Relaxed structures: SiCl3

Shear strain was applied to SiCl3 between [1-100] and [11-20]. The strain is the decrease of the right angle between them, in hundredths of a radian. Only the atoms relaxed in the strained cells.

SiCl3 (R-3), +0.75% shear strain between [1-100] and [11-20], relaxed in HSE06+D3 (VASP):
{"group": "P-1", "cell": {"a": 6.394, "b": 6.415, "c": 7.991, "alpha": 66.44, "beta": 66.47, "gamma": 60.32}, "sites": [["Cl", "2i", 0.0903, 0.7855, 0.7413], ["Cl", "2i", 0.2146, 0.6197, 0.259], ["Cl", "2i", 0.3822, 0.0926, 0.7402], ["Si", "2i", 0.0545, 0.0547, 0.8355]]}

SiCl3 (R-3), +0.75% shear strain between [1-100] and [11-20], relaxed in rev-vdW-DF2 (VASP):
{"group": "P-1", "cell": {"a": 6.167, "b": 6.187, "c": 7.719, "alpha": 66.48, "beta": 66.51, "gamma": 60.32}, "sites": [["Cl", "2i", 0.0924, 0.7744, 0.7327], ["Cl", "2i", 0.2259, 0.6015, 0.2673], ["Cl", "2i", 0.4001, 0.0947, 0.7319], ["Si", "2i", 0.0564, 0.0568, 0.8299]]}

SiCl3 (R-3), +0.75% shear strain between [1-100] and [11-20], relaxed in r2SCAN+D3(BJ) (VASP):
{"group": "P-1", "cell": {"a": 6.164, "b": 6.184, "c": 7.702, "alpha": 66.44, "beta": 66.47, "gamma": 60.32}, "sites": [["Cl", "2i", 0.0923, 0.7764, 0.7336], ["Cl", "2i", 0.2239, 0.6045, 0.2665], ["Cl", "2i", 0.3971, 0.0947, 0.7327], ["Si", "2i", 0.0563, 0.0566, 0.8302]]}

SiCl3 (R-3), +1.5% shear strain between [1-100] and [11-20], relaxed in HSE06+D3 (VASP):
{"group": "P-1", "cell": {"a": 6.373, "b": 6.415, "c": 7.985, "alpha": 66.53, "beta": 66.59, "gamma": 60.65}, "sites": [["Cl", "2i", 0.0885, 0.7857, 0.7417], ["Cl", "2i", 0.2145, 0.6211, 0.2589], ["Cl", "2i", 0.3825, 0.0933, 0.7396], ["Si", "2i", 0.0542, 0.0546, 0.8355]]}

SiCl3 (R-3), +1.5% shear strain between [1-100] and [11-20], relaxed in rev-vdW-DF2 (VASP):
{"group": "P-1", "cell": {"a": 6.147, "b": 6.187, "c": 7.713, "alpha": 66.57, "beta": 66.63, "gamma": 60.65}, "sites": [["Cl", "2i", 0.0908, 0.7749, 0.7329], ["Cl", "2i", 0.2257, 0.6026, 0.267], ["Cl", "2i", 0.4004, 0.0955, 0.7314], ["Si", "2i", 0.0561, 0.0568, 0.8299]]}

SiCl3 (R-3), +1.5% shear strain between [1-100] and [11-20], relaxed in r2SCAN+D3(BJ) (VASP):
{"group": "P-1", "cell": {"a": 6.144, "b": 6.184, "c": 7.697, "alpha": 66.53, "beta": 66.59, "gamma": 60.65}, "sites": [["Cl", "2i", 0.0906, 0.7768, 0.7339], ["Cl", "2i", 0.2237, 0.6058, 0.2663], ["Cl", "2i", 0.3975, 0.0954, 0.7321], ["Si", "2i", 0.056, 0.0566, 0.8302]]}

SiCl3 (R-3), +2.25% shear strain between [1-100] and [11-20], relaxed in HSE06+D3 (VASP):
{"group": "P-1", "cell": {"a": 6.352, "b": 6.415, "c": 7.98, "alpha": 66.63, "beta": 66.71, "gamma": 60.97}, "sites": [["Cl", "2i", 0.0866, 0.7864, 0.7419], ["Cl", "2i", 0.2146, 0.6222, 0.2584], ["Cl", "2i", 0.3827, 0.0942, 0.739], ["Si", "2i", 0.0538, 0.0547, 0.8355]]}

SiCl3 (R-3), +2.25% shear strain between [1-100] and [11-20], relaxed in rev-vdW-DF2 (VASP):
{"group": "P-1", "cell": {"a": 6.127, "b": 6.187, "c": 7.708, "alpha": 66.66, "beta": 66.75, "gamma": 60.97}, "sites": [["Cl", "2i", 0.0882, 0.7752, 0.7336], ["Cl", "2i", 0.2263, 0.604, 0.2664], ["Cl", "2i", 0.4003, 0.0965, 0.7302], ["Si", "2i", 0.0553, 0.0568, 0.8299]]}

SiCl3 (R-3), +2.25% shear strain between [1-100] and [11-20], relaxed in r2SCAN+D3(BJ) (VASP):
{"group": "P-1", "cell": {"a": 6.124, "b": 6.184, "c": 7.691, "alpha": 66.62, "beta": 66.71, "gamma": 60.97}, "sites": [["Cl", "2i", 0.0886, 0.7772, 0.7343], ["Cl", "2i", 0.2239, 0.607, 0.2659], ["Cl", "2i", 0.3976, 0.0963, 0.7313], ["Si", "2i", 0.0554, 0.0566, 0.8302]]}
